Relaxed structures: R-3m GeSb2Te4(0001) on R-3m Sr3V2O8(0001)

7 cells of GeSb2Te4(0001) on 4 of Sr3V2O8(0001), with [5-4-10] along [1-210]; the film is strained by −1.0% and −1.0% in the plane and +1.2% along its normal. The learned potential PET-MAD placed the film on the substrate, for up to three pairs of terminations. DFT then relaxed up to 6 Å on each side of the interface, with the rest of the substrate held and the rest of the film rigid, and the same atoms of each slab alone.

The interface (14 Ge, 96 O, 28 Sb, 36 Sr, 56 Te and 24 V atoms), relaxed in r2SCAN+rVV10:
254
Lattice="11.1574 0 0 -5.5787 9.6626 0 0 0 60.48" pbc="T T F"
Sr 5.482 0.011 7.168
Sr 11.061 0.011 7.168
Sr 2.693 4.842 7.168
Sr 8.271 4.842 7.168
O 2.416 0.122 7.41
O 7.995 0.122 7.41
O -0.373 4.954 7.41
O 5.205 4.954 7.41
O 4.235 2.178 7.597
O 9.813 2.178 7.597
O 1.446 7.01 7.597
O 7.024 7.01 7.597
O 1.511 2.726 7.797
O 7.09 2.726 7.797
O -1.278 7.558 7.797
O 4.301 7.558 7.797
V 2.739 1.606 8.181
V 8.318 1.606 8.181
V -0.05 6.438 8.181
V 5.528 6.438 8.181
O -2.598 4.674 9.448
O 2.981 4.674 9.448
O -5.387 9.505 9.448
O 0.191 9.505 9.448
Sr -0.165 3.414 9.585
Sr 5.414 3.414 9.585
Sr -2.954 8.245 9.585
Sr 2.624 8.245 9.585
O 2.885 1.289 9.854
O 8.463 1.289 9.854
O 0.095 6.12 9.854
O 5.674 6.12 9.854
V 5.573 0.002 11.126
V 11.152 0.002 11.126
V 2.783 4.833 11.126
V 8.362 4.833 11.126
O -0.07 1.635 11.621
O 5.508 1.635 11.621
O -2.86 6.466 11.621
O 2.719 6.466 11.621
O 1.397 3.992 11.658
O 6.976 3.992 11.658
O -1.392 8.823 11.658
O 4.187 8.823 11.658
O -1.423 4.078 11.793
O 4.156 4.078 11.793
O -4.212 8.909 11.793
O 1.367 8.909 11.793
Sr 2.789 1.61 12.266
Sr 8.368 1.61 12.266
Sr 0 6.442 12.266
Sr 5.579 6.442 12.266
Sr 0 3.221 13.686
Sr 5.579 3.221 13.686
Sr -2.789 8.052 13.686
Sr 2.789 8.052 13.686
O 1.395 0.806 14.284
O 4.183 0.806 14.284
O 6.974 0.806 14.284
O 9.762 0.806 14.284
O 2.789 3.22 14.284
O 8.368 3.22 14.284
O -1.394 5.637 14.284
O 1.394 5.637 14.284
O 4.185 5.637 14.284
O 6.973 5.637 14.284
O 0 8.051 14.284
O 5.579 8.051 14.284
V 0 0 14.869
V 5.579 0 14.869
V -2.789 4.831 14.869
V 2.789 4.831 14.869
O 0 3.221 16.096
O 5.579 3.221 16.096
O -2.789 8.052 16.096
O 2.789 8.052 16.096
Sr 2.789 1.61 16.331
Sr 8.368 1.61 16.331
Sr 0 6.442 16.331
Sr 5.579 6.442 16.331
O 0 0 16.567
O 5.579 0 16.567
O -2.789 4.831 16.567
O 2.789 4.831 16.567
V 0 3.221 17.794
V 5.579 3.221 17.794
V -2.789 8.052 17.794
V 2.789 8.052 17.794
O 2.789 0.001 18.379
O 8.368 0.001 18.379
O -1.396 2.415 18.379
O 1.395 2.415 18.379
O 4.183 2.415 18.379
O 6.974 2.415 18.379
O 0 4.832 18.379
O 5.579 4.832 18.379
O -4.185 7.247 18.379
O -1.394 7.247 18.379
O 1.394 7.247 18.379
O 4.185 7.247 18.379
Sr 0 0 18.977
Sr 5.579 0 18.977
Sr -2.789 4.831 18.977
Sr 2.789 4.831 18.977
Sr 2.789 1.61 20.398
Sr 8.368 1.61 20.398
Sr 0 6.442 20.398
Sr 5.579 6.442 20.398
O 1.345 3.928 20.837
O 4.148 8.749 20.849
O 5.668 1.701 20.895
O -2.698 6.531 20.909
O -0.128 1.544 21.004
O 4.165 4.075 21.018
O 6.946 4.174 21.021
O 2.659 6.383 21.017
O -4.181 8.916 21.003
O -1.397 8.981 21.023
O -1.452 3.972 21.098
O 1.351 8.814 21.087
V -0.011 3.162 21.531
V 5.588 3.282 21.539
V 2.782 8.001 21.541
V -2.769 8.116 21.545
O 3.075 1.661 22.775
O 5.822 6.577 22.796
O 8.211 1.328 22.861
O -0.124 6.14 22.887
Sr 2.511 4.688 23.042
Sr 5.354 9.47 23.033
Sr 5.664 0.305 23.098
Sr -2.726 5.149 23.104
O 5.594 3.131 23.228
O 0.345 3.156 23.188
O -2.785 7.984 23.237
O 3.106 8.015 23.206
V 2.786 1.526 24.436
V 8.365 1.72 24.525
V 5.549 6.375 24.461
V -0.013 6.523 24.562
O 1.308 0.765 24.845
O 8.948 3.308 24.752
O 4.056 5.631 24.849
O 0.575 8.115 24.795
O 6.77 5.405 25.13
O 4.025 0.612 25.154
O 9.548 0.67 25.196
O 2.773 3.082 25.154
O 5.571 7.911 25.223
O 6.865 1.469 25.295
O 1.119 5.445 25.257
O -1.535 6.312 25.298
Sr 0.125 3.009 25.47
Sr 5.281 3.359 25.501
Sr 2.906 7.935 25.502
Sr -3.038 8.213 25.532
Te 3.225 5.491 28.437
Te 0.042 8.253 28.413
Te 2.434 1.36 28.48
Te 4.036 9.645 28.472
Te 6.481 2.705 28.607
Te -0.804 4.158 28.572
Te 7.182 6.809 28.56
Sb 7.228 0.342 30.205
Sb 0.078 1.846 30.241
Sb 4.05 3.173 30.241
Sb 0.851 5.989 30.152
Sb 4.781 7.348 30.172
Sb -2.371 8.698 30.212
Sb 7.991 4.558 30.35
Te 4.811 0.896 32.242
Te 1.619 3.654 32.243
Te -4.739 9.165 32.244
Te 8.804 2.252 32.266
Te 5.597 5.027 32.267
Te -1.545 6.43 32.26
Te 2.426 7.785 32.272
Ge 2.426 1.344 33.944
Ge 6.411 2.725 33.944
Ge -0.762 4.105 33.944
Ge 3.223 5.486 33.944
Ge -3.95 6.866 33.944
Ge 0.035 8.246 33.944
Ge 4.02 9.627 33.944
Te 7.208 0.425 35.65
Te 0.036 1.805 35.65
Te 4.021 3.185 35.65
Te 8.005 4.566 35.65
Te 0.833 5.946 35.65
Te 4.818 7.327 35.65
Te -2.355 8.707 35.65
Sb 4.817 0.884 37.679
Sb 8.802 2.264 37.679
Sb 1.629 3.645 37.679
Sb 5.614 5.025 37.679
Sb -1.559 6.405 37.679
Sb 2.426 7.786 37.679
Sb -4.746 9.166 37.679
Te 2.427 1.343 39.399
Te 6.412 2.724 39.399
Te -0.761 4.104 39.399
Te 3.224 5.484 39.399
Te -3.948 6.865 39.399
Te 0.036 8.245 39.399
Te 4.021 9.626 39.399
Te 7.212 0.423 42.397
Te 0.039 1.803 42.397
Te 4.024 3.184 42.397
Te 8.009 4.564 42.397
Te 0.836 5.944 42.397
Te 4.821 7.325 42.397
Te -2.352 8.705 42.397
Sb 4.821 0.886 44.12
Sb 8.806 2.266 44.12
Sb 1.633 3.647 44.12
Sb 5.618 5.027 44.12
Sb -1.555 6.407 44.12
Sb 2.43 7.788 44.12
Sb -4.743 9.168 44.12
Te 2.428 1.344 46.149
Te 6.413 2.724 46.149
Te -0.76 4.105 46.149
Te 3.225 5.485 46.149
Te -3.948 6.865 46.149
Te 0.037 8.246 46.149
Te 4.022 9.626 46.149
Ge 7.208 0.424 47.855
Ge 0.035 1.804 47.855
Ge 4.02 3.185 47.855
Ge 8.005 4.565 47.855
Ge 0.832 5.946 47.855
Ge 4.817 7.326 47.855
Ge -2.356 8.706 47.855
Te 4.818 0.886 49.527
Te 8.803 2.266 49.527
Te 1.631 3.647 49.527
Te 5.615 5.027 49.527
Te -1.557 6.408 49.527
Te 2.428 7.788 49.527
Te -4.745 9.168 49.527
Sb 2.431 1.347 51.557
Sb 6.415 2.727 51.557
Sb -0.757 4.107 51.557
Sb 3.228 5.488 51.557
Sb -3.945 6.868 51.557
Sb 0.04 8.249 51.557
Sb 4.025 9.629 51.557
Te 7.209 0.423 53.274
Te 0.036 1.804 53.274
Te 4.021 3.184 53.274
Te 8.006 4.564 53.274
Te 0.833 5.945 53.274
Te 4.818 7.325 53.274
Te -2.354 8.706 53.274

The strained slab of R-3m GeSb2Te4(0001) alone (14 Ge, 28 Sb and 56 Te atoms), relaxed in r2SCAN+rVV10:
98
Lattice="11.1574 0 0 -5.5787 9.6626 0 0 0 38.4" pbc="T T F"
Te 2.433 1.353 6.825
Te 6.423 2.735 6.825
Te -0.753 4.113 6.823
Te 3.231 5.494 6.824
Te -3.94 6.874 6.825
Te 0.045 8.255 6.824
Te 4.028 9.633 6.824
Sb 7.216 0.433 8.541
Sb 0.042 1.814 8.542
Sb 4.029 3.194 8.541
Sb 8.014 4.573 8.542
Sb 0.84 5.952 8.54
Sb 4.825 7.333 8.541
Sb -2.348 8.715 8.541
Te 4.823 0.894 10.573
Te 8.807 2.275 10.575
Te 1.636 3.655 10.575
Te 5.619 5.036 10.575
Te -1.553 6.417 10.574
Te 2.432 7.795 10.574
Te -4.742 9.177 10.575
Ge 2.43 1.352 12.247
Ge 6.415 2.732 12.247
Ge -0.758 4.113 12.247
Ge 3.227 5.493 12.247
Ge -3.946 6.873 12.247
Ge 0.039 8.254 12.247
Ge 4.024 9.634 12.247
Te 7.212 0.432 13.953
Te 0.04 1.812 13.953
Te 4.024 3.193 13.953
Te 8.009 4.573 13.953
Te 0.837 5.954 13.953
Te 4.822 7.334 13.953
Te -2.351 8.714 13.953
Sb 4.821 0.891 15.982
Sb 8.806 2.272 15.982
Sb 1.633 3.652 15.982
Sb 5.618 5.032 15.982
Sb -1.555 6.413 15.982
Sb 2.43 7.793 15.982
Sb -4.743 9.174 15.982
Te 2.431 1.351 17.702
Te 6.416 2.731 17.702
Te -0.757 4.112 17.702
Te 3.228 5.492 17.702
Te -3.945 6.872 17.702
Te 0.04 8.253 17.702
Te 4.025 9.633 17.702
Te 7.216 0.43 20.7
Te 0.043 1.811 20.7
Te 4.028 3.191 20.7
Te 8.013 4.572 20.7
Te 0.84 5.952 20.7
Te 4.825 7.332 20.7
Te -2.348 8.713 20.7
Sb 4.825 0.893 22.423
Sb 8.809 2.274 22.423
Sb 1.637 3.654 22.423
Sb 5.622 5.035 22.423
Sb -1.551 6.415 22.423
Sb 2.434 7.795 22.423
Sb -4.739 9.176 22.423
Te 2.432 1.351 24.452
Te 6.416 2.732 24.452
Te -0.756 4.112 24.452
Te 3.229 5.492 24.452
Te -3.944 6.873 24.452
Te 0.041 8.253 24.452
Te 4.026 9.634 24.452
Ge 7.211 0.432 26.158
Ge 0.039 1.812 26.158
Ge 4.024 3.192 26.158
Ge 8.008 4.573 26.158
Ge 0.836 5.953 26.158
Ge 4.821 7.333 26.158
Ge -2.352 8.714 26.158
Te 4.822 0.894 27.831
Te 8.807 2.274 27.831
Te 1.634 3.654 27.831
Te 5.619 5.035 27.831
Te -1.553 6.415 27.831
Te 2.431 7.795 27.831
Te -4.741 9.176 27.831
Sb 2.434 1.354 29.86
Sb 6.419 2.735 29.86
Sb -0.753 4.115 29.86
Sb 3.231 5.495 29.86
Sb -3.941 6.876 29.86
Sb 0.044 8.256 29.86
Sb 4.028 9.637 29.86
Te 7.213 0.431 31.577
Te 0.04 1.811 31.577
Te 4.025 3.192 31.577
Te 8.01 4.572 31.577
Te 0.837 5.952 31.577
Te 4.822 7.333 31.577
Te -2.351 8.713 31.577
